Relaxed structures from a DFT study of one Ti atom on free-standing graphene with a single C vacancy

They can include metastable forms and reference structures, such as a clean host or a free molecule. Learned potentials proposed many of the starting structures, and made any amorphous part.

A slab (C71Ti, net moment 2 μB), relaxed in r2SCAN+rVV10:
72
Lattice="14.7285 0 0 -7.3642 12.7552 0 0 0 14" pbc="T T F"
C 7.361 0.001 6.127
C 7.361 1.417 6.143
C 7.361 4.251 6.139
C -2.46 5.671 6.13
C -0.003 5.671 6.145
C 2.453 5.671 6.138
C 4.907 5.667 6.143
C 9.815 5.668 6.134
C -1.232 6.378 6.106
C 1.225 6.378 6.111
C 3.68 6.376 6.128
C 11.042 6.376 6.118
C -3.684 7.791 6.129
C -1.231 7.794 6.074
C 1.224 7.794 6.078
C 3.677 7.791 6.138
C -2.458 8.502 6.105
C -0.004 8.503 6.067
C 2.45 8.501 6.111
C -2.456 9.919 6.144
C -0.003 9.92 6.078
C 2.449 9.918 6.148
C -1.23 10.629 6.109
C 1.222 10.629 6.111
C -1.227 12.046 6.137
C 1.22 12.046 6.137
C 4.916 0 6.222
C 9.805 0 6.22
C 4.91 1.418 6.235
C 9.812 1.418 6.23
C 6.133 2.127 6.166
C 8.588 2.127 6.162
C 3.682 3.544 6.235
C 6.135 3.543 6.156
C 8.587 3.543 6.151
C 11.039 3.544 6.225
C 2.457 4.259 6.222
C 4.907 4.25 6.166
C 9.814 4.25 6.158
C 12.264 4.259 6.214
C 7.361 5.666 6.151
C 6.134 6.375 6.162
C 8.587 6.376 6.157
C 6.133 7.79 6.229
C 8.588 7.79 6.225
C 4.902 8.493 6.219
C 9.819 8.493 6.213
C 3.681 2.127 6.318
C 11.04 2.126 6.311
C -1.24 3.561 6.323
C 1.233 3.561 6.326
C -0.004 4.26 6.266
C 7.361 8.5 6.31
C -4.901 9.903 6.321
C 4.894 9.902 6.325
C -3.678 10.624 6.265
C 3.67 10.624 6.269
C -3.665 12.044 6.327
C 3.658 12.044 6.327
C 2.465 1.424 6.502
C 12.256 1.425 6.497
C -1.243 2.16 6.54
C 1.236 2.16 6.543
C 7.361 9.903 6.496
C -6.117 10.601 6.538
C 6.109 10.6 6.539
C -4.878 12.747 6.543
C 4.87 12.748 6.541
C -0.004 1.532 6.778
C -6.041 11.987 6.777
C 6.034 11.987 6.776
Ti 14.724 0 7.933
